Relaxed point defects in Rb3Ta5O14 (P-62m)

Each is one defect in a periodic cell, named by the atoms that it adds and removes. Nearby atoms may have rearranged, and its site needn't be the most stable one. Unless it was free, the lattice is the bulk crystal's, which may come from another functional.

O in place of one Ta atom (O43Rb9Ta14, charge -2, atomic moments summing to 0.9 μB), loosely relaxed in r2SCAN:
66
Lattice="9.7817 0 0 4.8909 8.4712 0 0 0 11.799" pbc="T T T"
Ta 2.016 0.118 0.017
O 11.956 5.645 0.007
Ta 3.768 6.481 -0.001
O 8.686 3.725 0.104
O 8.956 7.623 0.27
O 8.856 6.351 0.788
O 9.844 6.063 1.648
Rb 11.471 3.466 1.769
Rb 6.217 0.008 2.003
O 2.181 0.083 1.965
O 8.593 1.758 1.991
O 4.869 2.763 1.959
Rb 6.729 5.121 2.005
O 3.927 6.496 2.015
O 9.213 3.907 3.671
O 11.587 6.057 3.734
O 8.448 6.98 3.844
Ta 2.158 0.035 3.947
O 3.691 1.337 3.914
O 10.624 1.475 3.915
Ta 8.713 1.853 3.903
O 6.757 2.483 3.93
Ta 4.896 2.787 3.92
O 4.322 4.579 3.93
Ta 3.846 6.571 3.927
Ta 9.771 5.658 4.005
O 5.722 7.06 4.015
O 13.079 8.46 4.047
O 9.824 5.586 5.82
O 2.267 0.084 5.876
O 8.711 2.062 5.862
O 4.863 2.758 5.872
Rb 6.789 5.155 5.931
O 3.698 6.39 5.87
Rb 10.894 8.447 5.94
Rb 1.9 3.258 5.952
O 8.498 7.031 7.688
O 3.629 1.417 7.848
O 6.749 2.431 7.765
O 4.368 4.59 7.811
O 5.733 7.057 7.79
O 13.085 8.457 7.767
O 0.826 1.393 7.915
Ta 8.721 1.874 7.857
Ta 4.91 2.798 7.872
O 9.245 3.843 7.863
O 11.631 6.053 7.859
Ta 3.829 6.576 7.863
Ta 7.09 8.453 7.902
Ta 9.78 5.659 8.027
O 8.532 1.902 9.769
O 4.934 2.774 9.803
O 9.68 5.764 9.802
O 3.875 6.461 9.756
O 7.264 8.403 9.829
Rb 10.945 8.278 9.943
Rb 11.515 3.504 9.994
Rb 6.931 5.177 9.958
O 10.475 1.445 11.706
O 3.313 1.752 11.744
O 6.539 1.928 11.794
Ta 8.545 1.938 11.775
Ta 4.864 2.777 11.789
O 4.781 4.628 11.782
O 5.901 7.043 11.785
O 13.065 8.301 11.771

O in place of one Ta atom (O43Rb9Ta14, charge -4, atomic moments summing to 0.9 μB), loosely relaxed in r2SCAN:
66
Lattice="9.7817 0 0 4.8909 8.4712 0 0 0 11.799" pbc="T T T"
Ta 2.046 0.154 0.005
O 10.406 1.405 0
O 6.486 1.88 0.003
Ta 8.477 1.894 0.004
Ta 4.806 2.787 -0.001
O 12.052 5.559 0.002
Ta 3.821 6.476 0
O 13.02 8.262 0.002
O 9.017 8.394 0.005
Rb 11.333 3.519 1.784
Rb 6.974 5.227 1.844
Rb 11.045 8.245 1.937
O 2.308 0.01 1.972
O 8.507 1.814 2.013
O 4.898 2.713 1.977
O 3.928 6.459 2.023
O 9.69 5.81 2.102
O 0.818 1.418 3.845
Ta 8.727 1.818 3.928
Ta 4.911 2.764 3.917
O 9.154 3.819 3.93
O 4.454 4.58 3.928
Ta 9.786 5.624 3.901
O 11.697 5.935 3.924
Ta 3.841 6.528 3.93
Ta 7.083 8.437 3.94
O 3.636 1.386 3.96
O 6.732 2.35 4.013
O 5.754 7.037 3.983
O 13.076 8.4 4.021
O 8.483 7.047 4.126
O 2.149 0.165 5.9
O 8.705 1.911 5.9
O 4.841 2.783 5.899
Rb 1.865 3.211 5.9
Rb 6.807 5.151 5.899
O 9.884 5.624 5.899
O 3.839 6.369 5.9
Rb 10.899 8.417 5.9
O 8.483 7.048 7.67
O 3.633 1.39 7.837
O 6.734 2.353 7.782
O 5.754 7.038 7.819
O 13.074 8.4 7.778
Ta 8.726 1.817 7.877
Ta 4.912 2.765 7.881
O 9.157 3.819 7.871
O 4.457 4.58 7.875
Ta 9.787 5.625 7.895
O 11.698 5.931 7.873
Ta 3.841 6.53 7.869
Ta 7.085 8.437 7.871
O 0.817 1.416 7.957
O 9.689 5.815 9.693
O 2.314 0.009 9.829
O 8.503 1.811 9.788
O 4.905 2.707 9.821
O 3.923 6.461 9.776
Rb 11.045 8.246 9.866
Rb 11.325 3.524 10.022
Rb 6.975 5.225 9.952
O 3.078 2.097 11.797
O 8.663 3.69 11.796
O 4.915 4.629 11.797
O 8.891 7.021 11.797
O 5.87 7.098 11.796

Rb in place of one O atom (O41Rb10Ta15, charge +1), loosely relaxed in r2SCAN:
66
Lattice="9.7817 0 0 4.8909 8.4712 0 0 0 11.799" pbc="T T T"
Ta 8.614 1.889 0.009
Ta 4.948 3.194 0.044
O 3.488 4.461 0.009
Ta 9.635 5.695 0.041
Ta 13.333 6.417 0.012
O 10.569 1.423 0.094
O 8.178 6.876 0.061
Ta 6.561 8.219 0.05
O 13.174 8.456 0.082
O 5.51 6.736 0.172
O 2.25 0.043 1.903
O 4.847 2.901 1.946
Rb 6.043 0.097 1.99
O 8.617 2.065 1.984
Rb 11.612 3.258 2.001
O 9.817 5.696 1.979
O 13.401 6.413 1.985
Rb 6.897 5.101 2.134
Ta 2.169 0.025 3.869
O 8.205 0.03 3.939
O 10.581 1.418 3.948
O 3.581 1.465 3.88
Ta 8.709 1.915 3.918
O 6.713 2.447 3.926
Ta 4.879 2.834 3.949
Ta 13.595 6.609 3.903
O 5.702 7.099 3.886
O 8.488 7.068 3.907
O 9.22 3.916 3.956
O 4.4 4.641 3.981
Ta 9.793 5.703 3.964
O 11.624 6.088 3.999
O 2.301 0.035 5.879
Rb 6.103 0.029 5.901
O 8.619 2.112 5.885
O 4.857 2.727 5.927
Rb 11.706 3.371 5.875
Rb 6.835 5.128 5.853
O 9.751 5.763 5.939
O 3.762 6.448 5.871
O 8.45 0.016 7.67
Ta 2.148 0.017 7.772
O 0.887 1.494 7.783
Ta 8.791 1.952 7.811
O 4.481 4.633 7.789
Ta 3.92 6.551 7.783
O 5.809 7.009 7.761
O 6.747 2.339 7.921
Ta 4.925 2.807 7.896
O 9.246 3.943 7.895
Ta 9.83 5.748 7.9
O 11.685 6.095 7.872
O 3.595 1.457 8.008
O 8.59 7.192 7.96
Rb 11.797 8.402 9.648
Rb 6.842 5.198 9.735
O 8.733 1.956 9.808
Rb 11.559 3.267 9.846
O 3.823 6.458 9.824
O 4.845 2.991 9.879
O 9.776 5.768 9.866
O 6.783 8.381 9.912
Rb 4.312 0.374 10.413
O 6.682 2.262 11.754
O 9.173 3.878 11.78
O 11.381 6.491 11.768

Rb in place of one O atom (O41Rb10Ta15, charge +3), loosely relaxed in r2SCAN:
66
Lattice="9.7817 0 0 4.8909 8.4712 0 0 0 11.799" pbc="T T T"
O 6.741 2.388 0.027
Ta 4.873 2.756 0.009
Ta 9.758 5.698 0.012
O 11.625 6.083 0.028
O 13.202 8.463 0.067
O 3.551 1.361 0.193
O 8.435 7.088 0.214
O 8.786 2.045 1.967
O 4.91 2.819 1.966
Rb 11.74 3.457 1.966
Rb 6.855 4.986 1.967
O 9.814 5.619 1.967
O 3.886 6.406 1.967
Rb 5.513 8.456 1.967
Rb 10.981 8.459 1.967
O 3.552 1.359 3.738
O 8.436 7.087 3.722
O 6.74 2.388 3.906
Ta 4.873 2.755 3.923
Ta 9.759 5.697 3.924
O 11.626 6.083 3.905
O 13.203 8.463 3.868
Ta 8.696 1.931 3.988
O 9.222 3.892 3.986
O 4.352 4.566 3.98
Ta 3.801 6.518 3.99
O 0.87 1.377 4.157
O 5.76 7.073 4.166
Ta 7.142 8.46 4.334
O 8.587 1.998 5.911
O 4.83 2.655 5.87
Rb 11.68 3.451 5.948
Rb 6.791 4.997 5.948
O 9.729 5.797 5.87
O 13.469 6.444 5.911
Rb 11.006 8.461 5.88
O 7.599 8.456 6.047
O 10.524 1.344 7.866
O 3.414 1.561 7.867
Ta 8.622 1.876 7.868
O 6.678 2.396 7.866
Ta 4.814 2.783 7.866
O 9.187 3.869 7.867
O 4.327 4.59 7.867
Ta 9.701 5.668 7.867
O 11.564 6.074 7.866
Ta 13.511 6.573 7.866
O 8.288 6.869 7.865
O 5.632 7.108 7.864
Ta 6.982 8.461 7.866
O 13.039 8.463 7.867
O 7.597 8.453 9.686
O 8.587 1.999 9.823
Rb 11.68 3.453 9.786
Rb 6.791 4.997 9.784
O 13.469 6.445 9.821
O 4.831 2.655 9.862
O 9.727 5.799 9.864
Rb 11.007 8.461 9.854
Ta 7.141 8.461 11.4
O 0.87 1.378 11.576
O 5.759 7.074 11.566
Ta 8.696 1.931 11.747
O 9.22 3.894 11.746
Ta 3.8 6.519 11.743
O 4.352 4.566 11.752

Rb in place of one O atom (O41Rb10Ta15, charge +2, atomic moments summing to 0.7 μB), loosely relaxed in r2SCAN:
66
Lattice="9.7817 0 0 4.8909 8.4712 0 0 0 11.799" pbc="T T T"
O 1.041 1.733 0.045
Ta 8.936 2.086 0.004
Ta 5.094 3.019 0.029
O 9.224 3.993 0.034
O 3.705 4.415 0.03
Ta 13.419 6.323 0.019
Ta 6.172 8.197 0.01
O 13.911 8.43 0.027
Ta 9.66 5.846 0.075
O 5.585 6.369 0.14
O 8.154 6.906 0.126
O 2.024 0.028 1.835
O 4.81 2.674 1.881
Rb 6.196 0.072 2.029
O 8.694 2.008 1.967
O 9.873 5.74 1.999
O 13.337 6.459 1.99
Rb 11.705 3.416 2.088
Rb 6.94 5.024 2.138
Ta 2.124 0 3.744
O 8.44 7.07 3.839
O 3.562 1.401 3.871
Ta 8.725 1.914 3.92
O 6.706 2.431 3.871
Ta 4.861 2.773 3.934
O 9.202 3.923 3.946
O 4.341 4.566 3.871
Ta 13.576 6.594 3.922
O 5.676 7.05 3.867
O 8.225 0.021 3.981
O 10.582 1.432 3.97
Ta 9.763 5.719 3.983
O 11.601 6.087 4.058
O 7.101 8.441 5.827
Rb 6.107 0.022 5.919
O 8.593 2.115 5.894
O 4.863 2.724 5.903
Rb 11.687 3.412 5.879
Rb 6.764 5.138 5.85
O 9.656 5.811 5.946
O 3.773 6.387 5.889
Ta 2.063 0 7.646
O 8.357 0.028 7.751
O 10.616 1.493 7.768
Ta 8.752 1.982 7.807
O 11.608 6.146 7.849
Ta 3.83 6.576 7.814
O 5.724 6.999 7.779
O 3.52 1.45 7.939
O 6.719 2.376 7.95
Ta 4.872 2.78 7.867
O 9.206 3.969 7.905
O 4.349 4.572 7.879
Ta 9.761 5.78 7.911
O 8.466 7.178 7.985
Rb 11.662 3.448 9.741
Rb 6.845 5.167 9.715
O 8.805 2.045 9.838
O 3.726 6.43 9.829
Rb 6.971 0.118 9.919
O 4.839 2.799 9.917
O 9.773 5.829 9.885
O 6.563 8.316 9.997
Rb 4.139 0.246 10.282
O 6.872 2.375 11.79
O 11.452 6.615 11.793

Ta in place of one O atom (O41Rb9Ta16, charge +1), loosely relaxed in r2SCAN:
66
Lattice="9.7817 0 0 4.8909 8.4712 0 0 0 11.799" pbc="T T T"
Ta 2.197 0.015 0.093
Ta 8.613 1.962 0.121
Ta 13.492 6.541 0.11
O 4.846 2.819 1.946
O 9.766 5.621 1.941
O 2.226 0.01 1.972
Rb 5.951 0.006 2.009
O 8.618 1.789 2.001
Rb 11.616 3.214 1.985
Rb 6.72 5.264 1.975
O 13.504 6.682 2.006
O 3.578 1.454 3.901
O 6.718 2.454 3.902
Ta 4.871 2.83 3.936
O 9.183 3.838 3.934
O 4.34 4.642 3.938
Ta 9.767 5.635 3.93
O 11.618 6.013 3.909
O 8.481 7.011 3.882
Ta 2.154 0 3.982
O 8.111 0.001 4.018
O 10.564 1.388 3.989
Ta 8.668 1.854 3.977
Ta 13.562 6.616 3.969
O 5.684 7.073 3.987
O 8.565 1.939 5.918
O 4.886 2.757 5.904
Rb 1.92 3.325 5.872
Rb 6.824 5.124 5.869
O 9.789 5.686 5.904
O 13.452 6.554 5.917
O 7.258 8.463 5.891
Rb 10.921 8.461 5.951
O 0.84 1.446 7.731
O 5.744 7.001 7.718
Ta 8.73 1.956 7.831
O 9.176 3.883 7.84
O 4.306 4.583 7.813
Ta 3.851 6.511 7.827
Ta 7.044 8.468 7.815
O 6.743 2.336 7.912
Ta 4.899 2.776 7.881
Ta 9.799 5.687 7.88
O 11.645 6.127 7.912
O 3.629 1.391 7.964
O 8.524 7.059 7.96
O 13.286 8.468 8.221
O 8.794 1.937 9.835
O 4.906 2.88 9.826
Rb 1.896 3.259 9.823
Rb 6.785 5.209 9.832
O 9.83 5.59 9.83
O 3.946 6.503 9.826
O 6.769 8.447 9.797
Rb 5.836 0.005 9.852
Ta 9.507 0.003 10.242
O 3.608 1.406 11.697
O 10.555 1.385 11.745
O 9.141 3.871 11.74
O 8.484 7.053 11.711
O 6.673 2.284 11.783
Ta 4.851 2.825 11.797
O 4.245 4.614 11.767
Ta 9.747 5.669 11.791
O 11.54 6.306 11.789
O 5.64 7.125 11.769

Ta in place of one O atom (O41Rb9Ta16, charge +3), loosely relaxed in r2SCAN:
66
Lattice="9.7817 0 0 4.8909 8.4712 0 0 0 11.799" pbc="T T T"
Ta 4.932 2.867 0.016
Ta 9.821 5.604 0.016
O 3.632 1.436 0.082
O 9.288 3.798 0.129
O 4.412 4.671 0.113
O 8.533 7.041 0.09
O 0.781 1.303 0.263
O 5.683 7.157 0.281
O 8.637 1.516 1.967
O 4.96 2.755 1.966
Rb 2.007 3.409 1.966
Rb 6.898 5.06 1.967
O 9.858 5.702 1.968
O 13.533 6.894 1.967
Ta 5.255 8.451 1.972
Rb 10.972 8.463 1.969
O 0.782 1.311 3.655
O 5.675 7.153 3.664
O 9.287 3.801 3.809
O 4.401 4.67 3.815
O 8.528 7.042 3.838
O 3.631 1.439 3.851
O 6.797 2.546 3.924
Ta 4.929 2.868 3.922
Ta 9.817 5.609 3.923
O 11.671 5.967 3.945
Ta 2.346 0.005 3.994
Ta 8.66 1.885 4.01
Ta 13.554 6.595 4.016
O 8.125 0.002 4.142
O 8.729 2.015 5.897
O 4.857 2.801 5.863
Rb 11.646 3.249 5.905
Rb 6.751 5.217 5.908
O 9.735 5.652 5.868
O 3.84 6.44 5.903
O 6.952 8.461 5.866
Rb 10.843 8.464 5.962
O 3.58 1.409 7.862
O 10.573 1.41 7.865
Ta 8.69 1.881 7.87
O 6.715 2.411 7.863
Ta 4.863 2.803 7.869
O 9.184 3.87 7.865
O 4.306 4.59 7.865
Ta 9.753 5.656 7.87
O 11.601 6.069 7.871
Ta 3.8 6.584 7.873
O 5.688 7.043 7.868
O 8.466 7.042 7.867
Ta 7.002 8.466 7.859
O 13.069 8.468 7.867
O 8.725 2.017 9.834
Rb 11.647 3.245 9.827
Rb 6.752 5.214 9.829
O 3.849 6.44 9.835
Rb 10.836 8.465 9.774
O 4.853 2.797 9.866
O 9.736 5.648 9.868
O 6.959 8.466 9.862
O 8.117 0.001 11.585
Ta 2.349 0.003 11.729
Ta 8.664 1.878 11.727
Ta 13.555 6.599 11.728
O 6.798 2.546 11.797
O 11.678 5.957 11.79

Ta in place of one O atom (O41Rb9Ta16, charge +5), loosely relaxed in r2SCAN:
66
Lattice="9.7817 0 0 4.8909 8.4712 0 0 0 11.799" pbc="T T T"
Ta 4.897 2.803 0.007
O 9.256 3.842 0.05
Ta 9.787 5.659 0.007
O 3.581 1.413 0.136
O 4.379 4.624 0.056
O 8.468 7.045 0.133
O 13.237 8.468 0.123
O 0.775 1.288 0.365
O 5.666 7.175 0.368
O 8.654 1.747 1.967
O 4.966 2.792 1.968
Rb 1.977 3.413 1.968
Rb 6.868 5.055 1.967
O 9.863 5.663 1.965
O 13.547 6.719 1.969
Ta 4.945 8.468 1.962
Rb 10.919 8.466 1.967
O 0.776 1.286 3.564
O 5.666 7.178 3.567
O 8.349 0 3.81
O 3.576 1.419 3.805
O 8.47 7.05 3.788
Ta 4.896 2.806 3.926
O 9.26 3.844 3.881
O 4.376 4.626 3.882
Ta 9.785 5.664 3.925
Ta 2.263 0 4.016
Ta 8.651 1.973 4.02
O 6.762 2.427 3.957
O 11.646 6.062 3.954
Ta 3.762 6.497 4.019
O 8.756 1.924 5.885
O 4.844 2.75 5.87
Rb 11.666 3.302 5.925
Rb 6.776 5.167 5.93
O 9.74 5.714 5.869
O 3.862 6.539 5.887
O 6.975 8.459 5.854
Rb 10.955 8.469 5.924
O 0.814 1.406 7.861
O 3.588 1.396 7.866
Ta 8.72 1.873 7.866
O 6.744 2.425 7.867
Ta 4.885 2.794 7.865
O 9.206 3.872 7.866
O 4.344 4.599 7.867
Ta 9.777 5.667 7.866
O 11.636 6.053 7.863
Ta 3.829 6.59 7.864
O 5.709 7.052 7.869
O 8.47 7.051 7.872
Ta 7.042 8.467 7.872
O 13.094 8.47 7.866
O 8.757 1.924 9.845
Rb 11.665 3.295 9.808
Rb 6.779 5.161 9.804
O 3.859 6.536 9.846
Rb 10.956 8.467 9.807
O 2.072 0.003 9.882
O 4.841 2.749 9.865
O 9.749 5.709 9.863
Ta 8.654 1.968 11.713
Ta 3.763 6.495 11.711
Ta 7.155 8.468 11.722
O 6.761 2.423 11.777
O 11.65 6.056 11.784

Ta in place of one O atom (O41Rb9Ta16, charge +7), loosely relaxed in r2SCAN:
66
Lattice="9.7817 0 0 4.8909 8.4712 0 0 0 11.799" pbc="T T T"
O 3.503 1.438 0.017
O 6.722 2.103 -0.001
Ta 4.898 2.691 0.02
Ta 9.795 5.775 0.019
O 11.619 6.352 0.002
O 8.416 7.047 0.02
Ta 8.653 2.161 0.071
Ta 3.771 6.308 0.069
Ta 7.121 8.467 0.148
O 8.698 1.824 1.894
O 4.913 2.825 1.928
O 9.809 5.633 1.928
O 13.597 6.667 1.888
O 7.002 8.469 1.978
Rb 1.912 3.275 2.06
Rb 6.804 5.191 2.063
Rb 10.881 8.47 2.112
O 3.61 1.428 3.943
O 10.574 1.389 3.942
Ta 8.701 1.872 3.897
O 6.734 2.421 3.934
O 9.19 3.844 3.862
O 4.327 4.638 3.854
O 11.63 6.063 3.927
Ta 3.812 6.601 3.891
O 8.495 7.03 3.94
O 5.691 7.074 3.943
Ta 2.15 0 3.977
O 8.191 0.003 3.983
Ta 4.886 2.833 3.956
Ta 9.781 5.638 3.953
Rb 5.937 0.001 5.848
O 8.719 2.009 5.893
O 4.859 2.894 5.948
Rb 11.66 3.259 5.875
Rb 6.775 5.206 5.871
O 9.765 5.581 5.948
O 3.826 6.464 5.89
O 2.136 -0.001 5.955
Ta 8.602 1.945 7.711
Ta 13.495 6.534 7.706
Ta 2.335 0.003 7.799
O 8.245 0.003 7.847
O 3.58 1.465 7.91
O 6.745 2.48 7.898
Ta 4.886 2.879 7.887
Ta 9.779 5.6 7.885
O 11.633 6.022 7.906
O 8.468 7.005 7.919
O 9.246 3.788 8.041
O 4.363 4.693 8.048
O 10.479 1.273 8.217
O 5.589 7.196 8.226
Rb 10.838 8.469 9.713
Ta 0.082 0.002 9.77
Rb 1.956 3.346 9.823
Rb 6.85 5.122 9.819
O 2.108 0.01 9.873
O 8.538 1.461 9.95
O 4.923 2.769 9.871
O 9.815 5.695 9.873
O 13.418 7.033 9.963
O 10.371 1.216 11.534
O 5.505 7.218 11.513
O 9.123 3.937 11.724
O 4.224 4.526 11.725

Ta in place of one O atom (O41Rb9Ta16, charge -1), loosely relaxed in r2SCAN:
66
Lattice="9.7817 0 0 4.8909 8.4712 0 0 0 11.799" pbc="T T T"
O 10.587 1.448 0.037
Ta 8.687 1.882 0.008
O 4.241 4.57 0.006
Ta 9.726 5.712 0.013
Ta 3.821 6.517 0.029
O 5.682 7.043 0.048
Ta 2.112 0.034 0.144
O 8.263 0.006 0.083
O 6.747 2.422 0.057
Ta 4.87 2.743 0.103
O 8.341 6.94 0.175
O 2.384 0.229 2
O 8.69 2.046 1.987
O 4.639 2.523 1.973
Rb 11.607 3.323 1.969
Rb 6.808 5.063 1.96
O 9.841 5.655 1.992
O 13.438 6.472 1.974
Rb 10.981 8.422 1.958
O 6.691 2.401 3.847
O 4.34 4.586 3.807
O 5.696 7.057 3.794
O 8.192 0.007 3.944
O 10.582 1.436 3.948
Ta 8.692 1.894 3.929
Ta 9.766 5.676 3.944
Ta 3.808 6.583 3.919
O 8.459 7.03 3.914
Ta 2.134 0.016 3.986
Ta 4.853 2.784 3.971
O 9.155 3.899 3.955
O 11.616 6.076 3.99
O 3.585 1.402 4.141
Rb 6.076 -0.001 5.905
O 8.642 2.046 5.882
O 4.921 2.904 5.882
Rb 11.647 3.333 5.929
Rb 6.757 5.224 5.887
O 9.776 5.695 5.911
O 3.813 6.426 5.864
O 6.978 8.381 5.88
O 3.815 1.169 7.688
Ta 2.122 0.005 7.847
O 8.258 0.012 7.767
O 0.836 1.449 7.844
O 6.777 2.495 7.85
O 8.339 6.941 7.795
Ta 8.709 1.896 7.857
Ta 4.902 2.777 7.859
O 9.267 3.898 7.92
O 4.283 4.585 7.891
Ta 9.741 5.71 7.877
O 11.596 6.135 7.869
Ta 3.835 6.539 7.857
O 5.676 7.027 7.892
O 8.654 1.947 9.831
O 9.684 5.851 9.849
O 3.764 6.495 9.833
Rb 11.453 8.331 9.849
Ta 3.763 1.212 9.898
O 5.017 2.808 9.86
Rb 11.53 3.731 9.898
Rb 6.747 5.202 9.867
O 7.103 8.348 9.881
O 9.193 3.911 11.77
O 11.579 6.153 11.777

Ta in place of one O atom (O41Rb9Ta16, charge +6, atomic moments summing to 0.7 μB), loosely relaxed in r2SCAN:
66
Lattice="9.7817 0 0 4.8909 8.4712 0 0 0 11.799" pbc="T T T"
Ta 4.887 2.793 0.006
Ta 9.778 5.672 0.006
O 3.552 1.41 0.142
O 9.261 3.846 0.058
O 4.379 4.621 0.064
O 8.446 7.055 0.141
O 13.25 8.469 0.151
O 0.788 1.265 0.43
O 5.681 7.199 0.431
O 8.617 1.75 1.967
O 4.973 2.771 1.968
Rb 11.762 3.44 1.967
Rb 6.871 5.028 1.966
O 9.866 5.683 1.966
O 13.511 6.717 1.968
Rb 10.889 8.465 1.967
Ta 14.595 8.468 1.967
O 0.789 1.265 3.503
O 5.681 7.198 3.505
O 3.55 1.413 3.797
O 8.448 7.059 3.786
O 13.251 8.47 3.784
Ta 4.887 2.795 3.927
O 9.263 3.846 3.874
O 4.376 4.621 3.871
Ta 9.777 5.673 3.927
Ta 8.642 1.991 4.024
O 6.761 2.423 3.974
O 11.647 6.065 3.97
Ta 3.753 6.478 4.024
Ta 7.136 8.469 4.077
O 8.778 1.911 5.879
O 4.837 2.745 5.866
Rb 11.677 3.333 5.939
Rb 6.789 5.13 5.944
O 9.735 5.718 5.865
O 3.887 6.55 5.88
O 6.996 8.464 5.871
Rb 10.963 8.468 5.933
O 0.825 1.399 7.864
O 3.599 1.391 7.866
Ta 8.731 1.872 7.867
O 6.754 2.427 7.868
Ta 4.892 2.793 7.865
O 9.217 3.87 7.866
O 4.357 4.601 7.868
Ta 9.785 5.667 7.866
O 11.648 6.049 7.864
Ta 3.841 6.59 7.865
O 5.721 7.057 7.867
O 8.48 7.055 7.87
Ta 7.057 8.466 7.867
O 13.109 8.469 7.866
Rb 11.677 3.332 9.791
Rb 6.792 5.126 9.789
Rb 10.964 8.467 9.799
O 2.1 0.001 9.863
O 8.78 1.911 9.853
O 4.835 2.743 9.868
O 9.74 5.715 9.867
O 3.885 6.551 9.853
Ta 8.642 1.989 11.709
Ta 3.754 6.477 11.708
Ta 7.136 8.469 11.656
O 6.76 2.421 11.759
O 11.649 6.063 11.765

Ta in place of one Rb atom (O42Rb8Ta16, charge +4), loosely relaxed in r2SCAN:
66
Lattice="9.7817 0 0 4.8909 8.4712 0 0 0 11.799" pbc="T T T"
O 4.362 4.617 0.03
Ta 9.738 5.672 0.002
O 8.476 7.062 0.032
O 8.135 0.012 0.084
Ta 4.923 2.699 0.051
O 8.932 3.878 0.068
O 5.628 7.094 0.072
Ta 7.032 8.451 0.053
O 6.652 1.834 0.497
O 2.158 0.132 1.962
Ta 7.519 0.349 1.954
O 8.857 1.621 1.955
O 4.763 2.961 1.958
Rb 1.893 3.252 1.964
Rb 6.771 5.243 1.967
O 9.796 5.584 1.954
O 13.132 6.964 1.954
O 6.656 1.854 3.426
O 8.123 0.014 3.825
O 8.917 3.887 3.839
O 3.531 1.516 3.949
Ta 4.918 2.707 3.871
O 4.355 4.621 3.881
Ta 9.735 5.68 3.906
O 5.625 7.102 3.85
O 8.478 7.07 3.878
O 11.605 5.984 3.957
Ta 3.784 6.452 4.014
Ta 7.023 8.457 3.988
O 10.539 1.469 4.076
Ta 8.755 1.997 4.117
O 5.113 2.84 5.81
O 8.446 1.979 5.908
Rb 6.768 5.289 5.928
O 9.729 5.559 5.859
O 13.511 6.564 5.876
Rb 10.841 8.429 5.911
O 7.149 8.456 5.889
Rb 2.04 3.369 5.953
O 8.523 7.034 7.848
Ta 2.196 0.014 7.923
O 8.193 0.009 7.859
O 10.578 1.401 7.861
O 3.658 1.486 7.854
Ta 8.718 1.894 7.857
O 6.773 2.437 7.856
Ta 4.961 2.843 7.862
O 9.253 3.808 7.858
O 4.351 4.629 7.855
Ta 9.785 5.633 7.852
O 11.617 6.061 7.851
Ta 13.6 6.631 7.861
O 5.688 7.098 7.866
O 8.444 1.979 9.805
Rb 2.048 3.377 9.774
Rb 6.772 5.282 9.802
O 9.73 5.567 9.846
O 13.507 6.557 9.839
Rb 10.845 8.427 9.807
O 7.162 8.46 9.839
O 5.114 2.837 9.906
O 10.552 1.462 11.632
Ta 8.773 1.985 11.594
Ta 3.789 6.445 11.704
O 3.539 1.506 11.764
O 11.608 5.971 11.752

Ta in place of one Rb atom (O42Rb8Ta16, charge +3, atomic moments summing to 0.6 μB), loosely relaxed in r2SCAN:
66
Lattice="9.7817 0 0 4.8909 8.4712 0 0 0 11.799" pbc="T T T"
O 6.717 2.277 0.017
Ta 4.889 2.734 0.009
Ta 9.781 5.734 0.009
O 5.648 7.045 0.013
Ta 2.138 0.003 0.064
O 9.118 3.896 0.053
O 4.299 4.594 0.061
O 12.999 8.464 0.082
O 2.166 0.014 1.968
Ta 7.602 0.016 1.957
O 8.481 1.736 1.956
O 4.887 2.842 1.954
Rb 1.914 3.272 1.967
Rb 6.801 5.196 1.965
O 9.801 5.617 1.956
O 13.333 6.747 1.957
O 12.998 8.461 3.833
O 10.519 1.416 3.925
O 3.533 1.458 3.926
O 6.716 2.269 3.885
Ta 4.891 2.732 3.902
O 9.118 3.894 3.857
O 4.311 4.594 3.851
Ta 9.783 5.731 3.907
O 11.631 6.089 3.924
O 5.651 7.044 3.905
O 8.455 7.042 3.917
Ta 2.141 0.001 3.99
Ta 8.726 2.038 4.056
Ta 3.845 6.436 4.051
Rb 5.96 -0.001 5.908
O 8.598 1.963 5.896
O 4.9 2.865 5.861
Rb 1.935 3.284 5.928
Rb 6.814 5.201 5.93
O 9.778 5.598 5.864
O 13.512 6.521 5.894
O 7.111 8.47 5.893
Ta 2.176 0.006 7.928
O 8.178 0.007 7.859
O 3.62 1.446 7.855
O 10.568 1.401 7.856
Ta 8.705 1.881 7.856
O 6.731 2.432 7.857
Ta 4.894 2.839 7.855
O 9.206 3.835 7.853
O 4.328 4.647 7.85
Ta 9.786 5.643 7.858
O 11.618 6.075 7.852
Ta 3.816 6.609 7.855
O 8.502 7.022 7.856
O 5.684 7.072 7.86
O 2.221 0.002 9.841
Rb 5.957 0.001 9.81
O 8.604 1.964 9.816
O 4.895 2.872 9.846
Rb 1.933 3.284 9.803
Rb 6.814 5.199 9.802
O 9.782 5.596 9.845
O 13.512 6.515 9.816
Ta 8.727 2.041 11.657
Ta 3.842 6.437 11.659
O 10.521 1.419 11.796
O 3.537 1.454 11.781
O 11.627 6.106 11.786
O 8.449 7.038 11.791
